Relaxed structures from a DFT study of Al(CH3)2 adsorbed on Al/Ni-terminated NiAl(110) precovered with 2.4 (Cp) per nm²

They can include metastable forms and reference structures, such as a clean host or a free molecule. Learned potentials proposed many of the starting structures, and made any amorphous part.

A slab (Al57C22H26Ni56), relaxed in rev-vdW-DF2 with the first 56 atoms held:
161
Lattice="14.112 0 0 -4.704 11.6418 0 0 0 22.5" pbc="T T F"
Ni 0 0 6
Ni 7.056 0 6
Al 4.704 0.832 6
Al 11.76 0.832 6
Ni 2.352 1.663 6
Ni 9.408 1.663 6
Al 0 2.495 6
Al 7.056 2.495 6
Ni 4.704 3.326 6
Ni 11.76 3.326 6
Al 2.352 4.158 6
Al 9.408 4.158 6
Ni 0 4.989 6
Ni 7.056 4.989 6
Al -2.352 5.821 6
Al 4.704 5.821 6
Ni 2.352 6.652 6
Ni 9.408 6.652 6
Al 0 7.484 6
Al 7.056 7.484 6
Ni -2.352 8.316 6
Ni 4.704 8.316 6
Al 2.352 9.147 6
Al 9.408 9.147 6
Ni 0 9.979 6
Ni 7.056 9.979 6
Al -2.352 10.81 6
Al 4.704 10.81 6
Ni 3.528 0 8.037
Ni 10.584 0 8.037
Al 1.176 0.832 8.037
Al 8.232 0.832 8.037
Ni 5.88 1.663 8.037
Ni 12.936 1.663 8.037
Al 3.528 2.495 8.037
Al 10.584 2.495 8.037
Ni 1.176 3.326 8.037
Ni 8.232 3.326 8.037
Al -1.176 4.158 8.037
Al 5.88 4.158 8.037
Ni 3.528 4.989 8.037
Ni 10.584 4.989 8.037
Al 1.176 5.821 8.037
Al 8.232 5.821 8.037
Ni -1.176 6.652 8.037
Ni 5.88 6.652 8.037
Al 3.528 7.484 8.037
Al 10.584 7.484 8.037
Ni 1.176 8.316 8.037
Ni 8.232 8.316 8.037
Al -1.176 9.147 8.037
Al 5.88 9.147 8.037
Ni -3.528 9.979 8.037
Ni 3.528 9.979 8.037
Al 1.176 10.81 8.037
Al 8.232 10.81 8.037
Ni 0 0 9.967
Ni 7.056 -0.001 10.039
Al 7.072 2.506 10
Al 9.424 4.171 10.048
Ni 7.055 5.026 10.048
Al -2.352 5.821 10.023
Ni 2.353 6.615 10.048
Al -0.015 7.47 10.048
Al 2.337 9.135 9.999
Al 4.689 0.795 10.073
Al 11.754 0.826 10.056
Ni 2.368 1.67 10.145
Ni 9.438 1.688 10.148
Al 0.025 2.499 10.062
Ni 4.664 3.323 10.078
Ni 11.741 3.323 10.055
Al 2.346 4.143 10.128
Ni 0 4.971 10.069
Al 4.705 5.82 10.075
Ni 9.409 6.67 10.069
Al 7.063 7.499 10.128
Ni -2.333 8.317 10.055
Ni 4.745 8.318 10.077
Al 9.383 9.143 10.062
Ni -0.029 9.952 10.149
Ni 7.04 9.971 10.145
Al -2.345 10.815 10.056
Al 4.719 10.845 10.073
Ni 5.955 1.67 11.897
Ni 12.929 1.679 11.937
Ni 8.238 3.313 11.948
Ni 1.171 8.327 11.948
Ni -3.521 9.962 11.938
Ni 3.453 9.969 11.896
Al 5.922 4.1 12.045
Ni 10.629 5.045 12.033
Ni -1.221 6.596 12.033
Al 3.487 7.539 12.045
Ni 10.601 0.096 12.087
Al 1.107 0.791 12.081
Al -1.204 4.125 12.086
Ni 3.544 5.061 12.114
Al 8.291 5.771 12.1
Al 1.118 5.87 12.1
Ni 5.868 6.577 12.114
Al 10.612 7.515 12.088
Al 8.301 10.85 12.081
Ni -1.193 11.543 12.088
Al 8.213 0.832 12.195
Al 3.604 2.407 12.166
Ni 1.114 3.339 12.17
Ni 8.295 8.303 12.17
Al 5.804 9.232 12.166
Al 1.196 10.808 12.195
Al 10.586 2.589 12.277
Al -1.177 9.051 12.278
C 2.667 5.215 14.044
C 6.751 6.425 14.044
C 3.787 4.324 14.102
C 1.441 4.388 14.06
C 5.625 7.309 14.101
C 7.972 7.259 14.062
C 3.304 2.939 14.191
C 1.837 3.014 14.163
Al -2.35 5.816 14.162
C 7.568 8.63 14.165
C 6.1 8.697 14.191
C 10.467 0.377 14.276
C -1.065 11.253 14.277
H 2.882 0.378 14.431
H 6.514 11.246 14.429
C 9.059 0.189 14.51
H 5.543 0.777 14.513
H 4.757 4.615 14.506
H 0.513 4.763 14.482
H 6.758 5.417 14.464
H 2.664 6.222 14.465
H 8.902 6.889 14.486
H 4.657 7.012 14.506
H 3.852 10.865 14.512
C 0.342 11.45 14.511
C 10.74 1.767 14.552
H 1.194 2.251 14.603
H 8.207 9.398 14.603
C -1.329 9.861 14.553
H 11.741 2.175 14.666
H -2.326 9.446 14.669
C 8.497 1.431 14.874
H 3.81 2.235 14.856
C 9.532 2.396 14.907
C -0.116 9.239 14.907
H 5.588 9.397 14.855
C 0.912 10.211 14.874
H 7.45 1.624 15.094
H 9.406 3.452 15.138
H -1.031 3.611 15.126
H 10.45 8.016 15.147
H 0.017 8.184 15.138
H 1.96 10.026 15.095
C -1.564 4.508 15.474
C 10.982 7.116 15.486
H 11.7 4.161 16.093
H -2.281 7.455 16.106
H -0.891 5.053 16.16
H 10.309 6.565 16.167

A slab (Al57C22H26Ni56), relaxed in rev-vdW-DF2 with the first 56 atoms held:
161
Lattice="14.112 0 0 -4.704 11.6418 0 0 0 22.5" pbc="T T F"
Ni 0 0 6
Ni 7.056 0 6
Al 4.704 0.832 6
Al 11.76 0.832 6
Ni 2.352 1.663 6
Ni 9.408 1.663 6
Al 0 2.495 6
Al 7.056 2.495 6
Ni 4.704 3.326 6
Ni 11.76 3.326 6
Al 2.352 4.158 6
Al 9.408 4.158 6
Ni 0 4.989 6
Ni 7.056 4.989 6
Al -2.352 5.821 6
Al 4.704 5.821 6
Ni 2.352 6.652 6
Ni 9.408 6.652 6
Al 0 7.484 6
Al 7.056 7.484 6
Ni -2.352 8.316 6
Ni 4.704 8.316 6
Al 2.352 9.147 6
Al 9.408 9.147 6
Ni 0 9.979 6
Ni 7.056 9.979 6
Al -2.352 10.81 6
Al 4.704 10.81 6
Ni 3.528 0 8.037
Ni 10.584 0 8.037
Al 1.176 0.832 8.037
Al 8.232 0.832 8.037
Ni 5.88 1.663 8.037
Ni 12.936 1.663 8.037
Al 3.528 2.495 8.037
Al 10.584 2.495 8.037
Ni 1.176 3.326 8.037
Ni 8.232 3.326 8.037
Al -1.176 4.158 8.037
Al 5.88 4.158 8.037
Ni 3.528 4.989 8.037
Ni 10.584 4.989 8.037
Al 1.176 5.821 8.037
Al 8.232 5.821 8.037
Ni -1.176 6.652 8.037
Ni 5.88 6.652 8.037
Al 3.528 7.484 8.037
Al 10.584 7.484 8.037
Ni 1.176 8.316 8.037
Ni 8.232 8.316 8.037
Al -1.176 9.147 8.037
Al 5.88 9.147 8.037
Ni -3.528 9.979 8.037
Ni 3.528 9.979 8.037
Al 1.176 10.81 8.037
Al 8.232 10.81 8.037
Ni 0 0 9.968
Ni 7.056 -0.001 10.041
Al 7.072 2.506 9.999
Al 9.424 4.171 10.047
Ni 7.056 5.026 10.048
Al -2.352 5.82 10.024
Ni 2.353 6.614 10.048
Al -0.015 7.47 10.048
Al 2.337 9.134 9.999
Al 4.689 0.794 10.073
Al 11.754 0.826 10.056
Ni 2.368 1.669 10.145
Ni 9.438 1.688 10.148
Al 0.026 2.498 10.063
Ni 4.664 3.323 10.077
Ni 11.742 3.324 10.055
Al 2.346 4.142 10.128
Ni 0 4.97 10.069
Al 4.705 5.82 10.075
Ni 9.409 6.67 10.069
Al 7.063 7.499 10.128
Ni -2.334 8.316 10.055
Ni 4.745 8.318 10.076
Al 9.383 9.143 10.062
Ni -0.029 9.952 10.148
Ni 7.041 9.971 10.146
Al -2.345 10.814 10.056
Al 4.719 10.846 10.073
Ni 5.956 1.67 11.896
Ni 12.929 1.679 11.939
Ni 8.239 3.313 11.948
Ni 1.171 8.326 11.948
Ni -3.52 9.962 11.938
Ni 3.453 9.969 11.896
Al 5.922 4.099 12.044
Ni 10.629 5.045 12.033
Ni -1.221 6.594 12.033
Al 3.487 7.539 12.044
Ni 10.599 0.097 12.088
Al 1.108 0.79 12.083
Al -1.202 4.125 12.088
Ni 3.542 5.063 12.113
Al 8.29 5.771 12.1
Al 1.118 5.869 12.1
Ni 5.869 6.574 12.114
Al 10.61 7.515 12.088
Al 8.301 10.851 12.083
Ni -1.191 11.542 12.088
Al 8.213 0.832 12.196
Al 3.605 2.406 12.165
Ni 1.117 3.336 12.171
Ni 8.292 8.306 12.17
Al 5.803 9.232 12.165
Al 1.195 10.807 12.196
Al 10.587 2.59 12.274
Al -1.178 9.05 12.274
C 2.663 5.213 14.044
C 6.756 6.426 14.044
C 3.79 4.331 14.101
C 1.443 4.378 14.063
C 5.623 7.302 14.1
C 7.971 7.268 14.064
C 3.316 2.942 14.191
C 1.848 3.008 14.167
Al -2.352 5.818 14.163
C 7.558 8.636 14.167
C 6.09 8.693 14.191
C 10.449 0.373 14.276
C -1.043 11.259 14.277
H 2.922 0.402 14.429
H 6.482 11.229 14.428
C 9.037 0.212 14.514
H 5.59 0.739 14.526
H 4.758 4.628 14.504
H 0.513 4.747 14.486
H 6.768 5.418 14.464
H 2.655 6.221 14.464
H 8.903 6.904 14.487
H 4.658 7 14.505
H 3.813 10.897 14.523
C 0.368 11.423 14.516
C 10.749 1.757 14.552
H 1.21 2.239 14.604
H 8.191 9.409 14.603
C -1.341 9.874 14.551
H 11.758 2.147 14.659
H -2.349 9.483 14.659
C 8.501 1.464 14.878
H 3.831 2.242 14.853
C 9.553 2.41 14.907
C -0.144 9.223 14.907
H 5.571 9.391 14.852
C 0.906 10.171 14.879
H 7.458 1.678 15.098
H 9.448 3.468 15.138
H -1.039 3.61 15.128
H 10.453 8.023 15.142
H -0.037 8.165 15.136
H 1.95 9.959 15.099
C -1.569 4.509 15.476
C 10.982 7.122 15.484
H 11.696 4.165 16.096
H -2.282 7.46 16.105
H -0.893 5.053 16.16
H 10.305 6.574 16.165

A slab (Al57C22H26Ni56), relaxed in rev-vdW-DF2 with the first 56 atoms held:
161
Lattice="14.112 0 0 -4.704 11.6418 0 0 0 22.5" pbc="T T F"
Ni 0 0 6
Ni 7.056 0 6
Al 4.704 0.832 6
Al 11.76 0.832 6
Ni 2.352 1.663 6
Ni 9.408 1.663 6
Al 0 2.495 6
Al 7.056 2.495 6
Ni 4.704 3.326 6
Ni 11.76 3.326 6
Al 2.352 4.158 6
Al 9.408 4.158 6
Ni 0 4.989 6
Ni 7.056 4.989 6
Al -2.352 5.821 6
Al 4.704 5.821 6
Ni 2.352 6.652 6
Ni 9.408 6.652 6
Al 0 7.484 6
Al 7.056 7.484 6
Ni -2.352 8.316 6
Ni 4.704 8.316 6
Al 2.352 9.147 6
Al 9.408 9.147 6
Ni 0 9.979 6
Ni 7.056 9.979 6
Al -2.352 10.81 6
Al 4.704 10.81 6
Ni 3.528 0 8.037
Ni 10.584 0 8.037
Al 1.176 0.832 8.037
Al 8.232 0.832 8.037
Ni 5.88 1.663 8.037
Ni 12.936 1.663 8.037
Al 3.528 2.495 8.037
Al 10.584 2.495 8.037
Ni 1.176 3.326 8.037
Ni 8.232 3.326 8.037
Al -1.176 4.158 8.037
Al 5.88 4.158 8.037
Ni 3.528 4.989 8.037
Ni 10.584 4.989 8.037
Al 1.176 5.821 8.037
Al 8.232 5.821 8.037
Ni -1.176 6.652 8.037
Ni 5.88 6.652 8.037
Al 3.528 7.484 8.037
Al 10.584 7.484 8.037
Ni 1.176 8.316 8.037
Ni 8.232 8.316 8.037
Al -1.176 9.147 8.037
Al 5.88 9.147 8.037
Ni -3.528 9.979 8.037
Ni 3.528 9.979 8.037
Al 1.176 10.81 8.037
Al 8.232 10.81 8.037
Al 4.708 0.839 10.016
Al -0.013 2.483 10.004
Ni 11.736 3.337 10.045
Al 4.689 5.814 10.049
Al 7.048 7.487 10.001
Ni 4.703 8.339 9.996
Al 9.418 9.168 10.046
Al 4.703 10.813 10.02
Ni 2.354 11.64 10.002
Al 11.745 0.817 10.06
Ni 2.349 1.667 10.056
Ni 9.393 1.665 10.078
Al 7.073 2.519 10.085
Ni 4.709 3.337 10.124
Al 2.377 4.163 10.074
Al 9.405 4.152 10.136
Ni 0.018 5.021 10.066
Ni 7.074 4.993 10.125
Al -2.343 5.828 10.078
Ni 2.336 6.647 10.147
Ni 9.38 6.603 10.066
Al 0.016 7.495 10.136
Ni -2.329 8.316 10.061
Al 2.343 9.141 10.071
Ni 0.024 9.976 10.053
Ni 7.058 9.995 10.058
Al -2.385 10.814 10.075
Ni 9.384 11.63 10.159
Ni 3.567 0.019 11.932
Ni 1.127 3.273 11.911
Ni 5.892 6.674 11.911
Ni 8.184 8.336 11.897
Ni 5.838 1.665 11.953
Ni 12.953 1.654 11.956
Al -1.149 4.118 12.047
Al 10.506 7.521 11.995
Ni 3.575 10.027 11.994
Ni 5.786 11.579 12.04
Al 8.163 0.816 12.089
Al 10.626 2.397 12.1
Ni 3.588 4.988 12.085
Ni 10.666 5.014 12.12
Ni -1.287 6.745 12.141
Al 3.6 7.545 12.069
Al 5.882 9.105 12.117
Al -1.183 9.214 12.063
Ni -3.601 9.999 12.119
Al 1.202 10.879 12.131
Al 1.189 0.85 12.197
Al 3.506 2.453 12.207
Ni 8.282 3.249 12.192
Al 5.901 4.136 12.199
Al 1.192 5.759 12.158
Al 8.175 5.911 12.223
Ni 1.258 8.426 12.166
Al 8.132 10.833 12.289
C -1 7.792 14.029
C 9.523 3.208 14.064
C 10.64 4.174 14.064
C -0.651 6.394 14.094
C 0.268 8.568 14.074
Al 4.59 10.695 14.149
C 8.303 3.954 14.197
C 10.074 5.484 14.161
C 0.812 6.268 14.18
C 1.345 7.636 14.163
H 1.872 3.573 14.346
C 3.758 4.802 14.258
C 8.62 5.379 14.264
C -4.003 10.111 14.325
C 2.959 3.614 14.416
H 11.625 3.896 14.443
H 3.383 5.81 14.427
H 9.624 2.209 14.489
H 10.624 6.353 14.522
H -1.903 8.179 14.504
H -3.644 9.095 14.475
H 0.311 9.573 14.499
C 5.107 4.431 14.623
H -1.305 5.651 14.551
H 2.317 7.902 14.581
C 8.725 10.474 14.559
C -3.225 11.285 14.586
H -2.137 11.313 14.593
H 7.425 3.525 14.661
H 7.917 9.756 14.692
C 3.804 2.557 14.818
H 5.901 5.158 14.79
C 13.393 0.195 14.92
C 0.602 0.699 14.92
H 7.685 1.073 14.907
H 1.244 5.528 14.858
H 8.046 6.075 14.881
H 6.009 8.518 14.899
H 3.501 1.534 15.025
C 5.114 3.068 14.966
H 12.493 0.772 15.127
H 0.889 1.72 15.158
H 5.966 2.467 15.278
C 8.263 0.26 15.374
C 5.38 9.299 15.355
H 4.528 8.782 15.836
H 2.826 11.245 15.881
H 8.899 0.692 16.167
H 5.955 9.78 16.166

A slab (Al57C22H26Ni56), relaxed in rev-vdW-DF2 with the first 56 atoms held:
161
Lattice="14.112 0 0 -4.704 11.6418 0 0 0 22.5" pbc="T T F"
Ni 0 0 6
Ni 7.056 0 6
Al 4.704 0.832 6
Al 11.76 0.832 6
Ni 2.352 1.663 6
Ni 9.408 1.663 6
Al 0 2.495 6
Al 7.056 2.495 6
Ni 4.704 3.326 6
Ni 11.76 3.326 6
Al 2.352 4.158 6
Al 9.408 4.158 6
Ni 0 4.989 6
Ni 7.056 4.989 6
Al -2.352 5.821 6
Al 4.704 5.821 6
Ni 2.352 6.652 6
Ni 9.408 6.652 6
Al 0 7.484 6
Al 7.056 7.484 6
Ni -2.352 8.316 6
Ni 4.704 8.316 6
Al 2.352 9.147 6
Al 9.408 9.147 6
Ni 0 9.979 6
Ni 7.056 9.979 6
Al -2.352 10.81 6
Al 4.704 10.81 6
Ni 3.528 0 8.037
Ni 10.584 0 8.037
Al 1.176 0.832 8.037
Al 8.232 0.832 8.037
Ni 5.88 1.663 8.037
Ni 12.936 1.663 8.037
Al 3.528 2.495 8.037
Al 10.584 2.495 8.037
Ni 1.176 3.326 8.037
Ni 8.232 3.326 8.037
Al -1.176 4.158 8.037
Al 5.88 4.158 8.037
Ni 3.528 4.989 8.037
Ni 10.584 4.989 8.037
Al 1.176 5.821 8.037
Al 8.232 5.821 8.037
Ni -1.176 6.652 8.037
Ni 5.88 6.652 8.037
Al 3.528 7.484 8.037
Al 10.584 7.484 8.037
Ni 1.176 8.316 8.037
Ni 8.232 8.316 8.037
Al -1.176 9.147 8.037
Al 5.88 9.147 8.037
Ni -3.528 9.979 8.037
Ni 3.528 9.979 8.037
Al 1.176 10.81 8.037
Al 8.232 10.81 8.037
Ni 0 0 9.967
Ni 7.056 0 10.04
Al 7.072 2.507 9.999
Al 9.424 4.171 10.048
Ni 7.055 5.027 10.048
Al -2.352 5.821 10.024
Ni 2.353 6.615 10.048
Al -0.016 7.47 10.048
Al 2.336 9.135 9.999
Al 4.689 0.795 10.073
Al 11.754 0.827 10.056
Ni 2.367 1.67 10.145
Ni 9.437 1.689 10.148
Al 0.025 2.499 10.062
Ni 4.664 3.323 10.077
Ni 11.742 3.325 10.055
Al 2.346 4.143 10.128
Ni -0.001 4.971 10.069
Al 4.704 5.821 10.075
Ni 9.409 6.671 10.069
Al 7.062 7.499 10.128
Ni -2.334 8.317 10.055
Ni 4.744 8.318 10.077
Al 9.383 9.143 10.062
Ni -0.029 9.953 10.148
Ni 7.041 9.972 10.145
Al -2.346 10.815 10.056
Al 4.719 10.846 10.073
Ni 5.956 1.672 11.896
Ni 12.929 1.679 11.938
Ni 8.238 3.315 11.948
Ni 1.17 8.327 11.948
Ni -3.521 9.962 11.938
Ni 3.452 9.97 11.896
Al 5.921 4.101 12.044
Ni 10.629 5.046 12.033
Ni -1.221 6.596 12.033
Al 3.487 7.54 12.045
Ni 10.6 0.099 12.088
Al 1.107 0.791 12.082
Al -1.203 4.126 12.088
Ni 3.541 5.064 12.114
Al 8.29 5.771 12.1
Al 1.118 5.87 12.1
Ni 5.867 6.578 12.114
Al 10.611 7.516 12.088
Al 8.301 10.851 12.082
Ni -1.192 11.543 12.088
Al 8.213 0.833 12.196
Al 3.604 2.408 12.165
Ni 1.115 3.337 12.17
Ni 8.293 8.304 12.17
Al 5.804 9.234 12.165
Al 1.195 10.809 12.196
Al 10.586 2.591 12.276
Al -1.178 9.051 12.276
C 2.661 5.214 14.045
C 6.747 6.428 14.045
C 3.787 4.33 14.101
C 1.44 4.38 14.063
C 5.621 7.311 14.101
C 7.968 7.262 14.063
C 3.311 2.942 14.191
C 1.844 3.01 14.166
Al -2.352 5.82 14.163
C 7.564 8.632 14.166
C 6.096 8.699 14.191
C 10.458 0.384 14.277
C -1.051 11.258 14.277
H 2.905 0.392 14.429
H 6.502 11.249 14.429
C 9.049 0.203 14.512
H 5.569 0.76 14.517
H 4.755 4.627 14.506
H 0.51 4.75 14.486
H 6.754 5.42 14.465
H 2.654 6.222 14.465
H 8.898 6.892 14.486
H 4.653 7.015 14.506
H 3.837 10.882 14.516
C 0.358 11.438 14.512
C 10.739 1.772 14.553
H 1.205 2.241 14.604
H 8.203 9.401 14.604
C -1.332 9.87 14.553
H 11.741 2.175 14.666
H -2.335 9.466 14.666
C 8.494 1.448 14.876
H 3.824 2.241 14.854
C 9.533 2.408 14.908
C -0.127 9.233 14.908
H 5.583 9.4 14.854
C 0.912 10.193 14.876
H 7.448 1.647 15.095
H 9.413 3.464 15.139
H -1.038 3.616 15.135
H 10.446 8.024 15.137
H -0.007 8.177 15.14
H 1.958 9.995 15.096
C -1.57 4.515 15.48
C 10.978 7.125 15.481
H 11.694 4.172 16.1
H -2.286 7.467 16.101
H -0.896 5.062 16.164
H 10.303 6.577 16.164

A slab (Al56C20H20Ni56), relaxed in rev-vdW-DF2 with the first 56 atoms held:
152
Lattice="14.112 0 0 -4.704 11.6418 0 0 0 22.5" pbc="T T F"
Ni 0 0 6
Ni 7.056 0 6
Al 4.704 0.832 6
Al 11.76 0.832 6
Ni 2.352 1.663 6
Ni 9.408 1.663 6
Al 0 2.495 6
Al 7.056 2.495 6
Ni 4.704 3.326 6
Ni 11.76 3.326 6
Al 2.352 4.158 6
Al 9.408 4.158 6
Ni 0 4.989 6
Ni 7.056 4.989 6
Al -2.352 5.821 6
Al 4.704 5.821 6
Ni 2.352 6.652 6
Ni 9.408 6.652 6
Al 0 7.484 6
Al 7.056 7.484 6
Ni -2.352 8.316 6
Ni 4.704 8.316 6
Al 2.352 9.147 6
Al 9.408 9.147 6
Ni 0 9.979 6
Ni 7.056 9.979 6
Al -2.352 10.81 6
Al 4.704 10.81 6
Ni 3.528 0 8.037
Ni 10.584 0 8.037
Al 1.176 0.832 8.037
Al 8.232 0.832 8.037
Ni 5.88 1.663 8.037
Ni 12.936 1.663 8.037
Al 3.528 2.495 8.037
Al 10.584 2.495 8.037
Ni 1.176 3.326 8.037
Ni 8.232 3.326 8.037
Al -1.176 4.158 8.037
Al 5.88 4.158 8.037
Ni 3.528 4.989 8.037
Ni 10.584 4.989 8.037
Al 1.176 5.821 8.037
Al 8.232 5.821 8.037
Ni -1.176 6.652 8.037
Ni 5.88 6.652 8.037
Al 3.528 7.484 8.037
Al 10.584 7.484 8.037
Ni 1.176 8.316 8.037
Ni 8.232 8.316 8.037
Al -1.176 9.147 8.037
Al 5.88 9.147 8.037
Ni -3.528 9.979 8.037
Ni 3.528 9.979 8.037
Al 1.176 10.81 8.037
Al 8.232 10.81 8.037
Ni 0 0 9.961
Ni 7.056 0 10.037
Al 7.065 2.505 10
Ni 11.748 3.315 10.042
Al 9.412 4.167 10.032
Ni 7.039 5.025 10.042
Al -2.352 5.821 10.019
Ni 2.369 6.617 10.042
Al -0.004 7.475 10.032
Ni -2.34 8.327 10.042
Al 2.343 9.137 10
Al 4.688 0.798 10.079
Al 11.753 0.824 10.058
Ni 2.369 1.672 10.146
Ni 9.432 1.68 10.139
Al 0.022 2.5 10.064
Ni 4.66 3.321 10.076
Al 2.346 4.141 10.141
Ni 0.005 4.96 10.059
Al 4.704 5.821 10.099
Ni 9.403 6.681 10.059
Al 7.062 7.5 10.141
Ni 4.748 8.321 10.076
Al 9.386 9.142 10.064
Ni -0.024 9.962 10.139
Ni 7.039 9.97 10.146
Al -2.345 10.818 10.058
Al 4.72 10.844 10.079
Ni 5.956 1.672 11.904
Ni 12.926 1.692 11.938
Ni 8.24 3.311 11.94
Ni 1.168 8.33 11.94
Ni -3.518 9.949 11.938
Ni 3.452 9.969 11.904
Ni 10.583 5.014 11.951
Ni -1.175 6.628 11.951
Ni 10.604 0.105 12.095
Al 1.107 0.784 12.074
Al 5.913 4.099 12.054
Al -1.24 4.178 12.114
Ni 3.517 5.069 12.15
Al 8.271 5.769 12.086
Al 1.137 5.872 12.086
Ni 5.891 6.572 12.15
Al 3.495 7.543 12.054
Al 10.648 7.464 12.114
Al 8.302 10.858 12.074
Ni -1.197 11.537 12.095
Al 8.212 0.828 12.2
Al 3.602 2.408 12.176
Ni 1.074 3.326 12.175
Ni 8.334 8.316 12.175
Al 5.806 9.234 12.176
Al 1.196 10.814 12.2
Al 10.584 2.583 12.265
Al -1.176 9.059 12.265
C 1.334 4.312 14.1
C 3.688 4.328 14.131
C 2.536 5.182 14.077
C 6.873 6.46 14.076
C 5.72 7.313 14.131
C 8.074 7.33 14.1
C 3.249 2.926 14.199
C 1.779 2.956 14.177
C 6.159 8.716 14.199
C 7.629 8.685 14.177
C 10.51 0.48 14.316
C -1.103 11.162 14.316
H 2.844 0.29 14.451
H 4.645 4.649 14.545
H 0.383 4.654 14.511
H 6.894 5.452 14.497
H 2.514 6.189 14.497
H 4.764 6.993 14.545
H 9.025 6.988 14.511
H 6.564 11.352 14.451
C 9.105 0.286 14.551
H 5.505 0.682 14.565
C 10.774 1.879 14.568
H 1.161 2.158 14.588
H 8.247 9.484 14.588
C -1.366 9.763 14.568
H 3.903 10.959 14.565
C 0.303 11.356 14.551
H 11.77 2.307 14.672
H -2.362 9.335 14.671
C 8.531 1.53 14.889
H 3.774 2.228 14.855
C 9.557 2.505 14.905
C -0.149 9.137 14.905
H 5.634 9.414 14.855
C 0.876 10.111 14.889
H 7.479 1.716 15.093
H 9.427 3.565 15.114
H -0.02 8.077 15.114
H 1.928 9.925 15.093
